Relaxed structures: P42/mnm TiO2(100) on Fm-3m CrN(100)

4 cells of TiO2(100) on 3 of CrN(100), with [001] along [01-1]; the film is strained by −2.4% and −2.5% in the plane and +3.0% along its normal. The learned potential PET-MAD placed the film on the substrate, for up to three pairs of terminations. DFT then relaxed up to 6 Å on each side of the interface, with the rest of the substrate held and the rest of the film rigid, and the same atoms of each slab alone.

The strained slab of P42/mnm TiO2(100) alone (64 O and 32 Ti atoms), relaxed in r2SCAN+rVV10:
96
Lattice="0 5.7655 0 -8.9559 0 0 0 0 32" pbc="T T F"
O -7.432 2.87 6.805
O -2.954 2.87 6.805
O -7.432 5.753 6.805
O -2.954 5.753 6.805
Ti -6.889 1.428 7.79
Ti -2.412 1.428 7.79
Ti -6.889 4.311 7.79
Ti -2.412 4.311 7.79
O -5.688 2.871 8.546
O -1.21 2.871 8.546
O -5.688 5.753 8.546
O -1.21 5.753 8.546
O -8.019 1.429 9.248
O -3.541 1.429 9.248
O -8.019 4.312 9.248
O -3.541 4.312 9.248
Ti -4.604 2.87 10.071
Ti -0.126 2.87 10.071
Ti -4.604 5.753 10.071
Ti -0.126 5.753 10.071
O -5.482 1.429 10.952
O -1.004 1.429 10.952
O -5.482 4.312 10.952
O -1.004 4.312 10.952
O -7.72 2.871 11.577
O -3.242 2.871 11.577
O -7.72 5.753 11.577
O -3.242 5.753 11.577
Ti -6.821 1.426 12.457
Ti -2.343 1.426 12.457
Ti -6.821 4.309 12.457
Ti -2.343 4.309 12.457
O -5.909 2.871 13.355
O -1.431 2.871 13.355
O -5.909 5.754 13.355
O -1.431 5.754 13.355
O -8.149 1.433 13.922
O -3.672 1.433 13.922
O -8.149 4.316 13.922
O -3.672 4.316 13.922
Ti -4.582 2.869 14.818
Ti -0.104 2.869 14.818
Ti -4.582 5.752 14.818
Ti -0.104 5.752 14.818
O -5.492 1.426 15.717
O -1.014 1.426 15.717
O -5.492 4.308 15.717
O -1.014 4.308 15.717
O -7.729 2.864 16.283
O -3.251 2.864 16.283
O -7.729 5.747 16.283
O -3.251 5.747 16.283
Ti -6.821 1.426 17.18
Ti -2.343 1.426 17.18
Ti -6.821 4.309 17.18
Ti -2.343 4.309 17.18
O -5.909 2.871 18.078
O -1.431 2.871 18.078
O -5.909 5.754 18.078
O -1.431 5.754 18.078
O -8.149 1.433 18.645
O -3.672 1.433 18.645
O -8.149 4.316 18.645
O -3.672 4.316 18.645
Ti -4.582 2.869 19.541
Ti -0.104 2.869 19.541
Ti -4.582 5.752 19.541
Ti -0.104 5.752 19.541
O -5.466 1.431 20.433
O -0.988 1.431 20.433
O -5.466 4.314 20.433
O -0.988 4.314 20.433
O -7.708 2.873 21.042
O -3.23 2.873 21.042
O -7.708 5.755 21.042
O -3.23 5.755 21.042
Ti -6.848 1.431 21.927
Ti -2.37 1.431 21.927
Ti -6.848 4.314 21.927
Ti -2.37 4.314 21.927
O -5.786 2.872 22.762
O -1.308 2.872 22.762
O -5.786 5.755 22.762
O -1.308 5.755 22.762
O -7.927 1.432 23.451
O -3.449 1.432 23.451
O -7.927 4.315 23.451
O -3.449 4.315 23.451
Ti -4.651 2.867 24.206
Ti -0.173 2.867 24.206
Ti -4.651 5.75 24.206
Ti -0.173 5.75 24.206
O -5.19 1.429 25.193
O -0.712 1.429 25.193
O -5.19 4.312 25.193
O -0.712 4.312 25.193
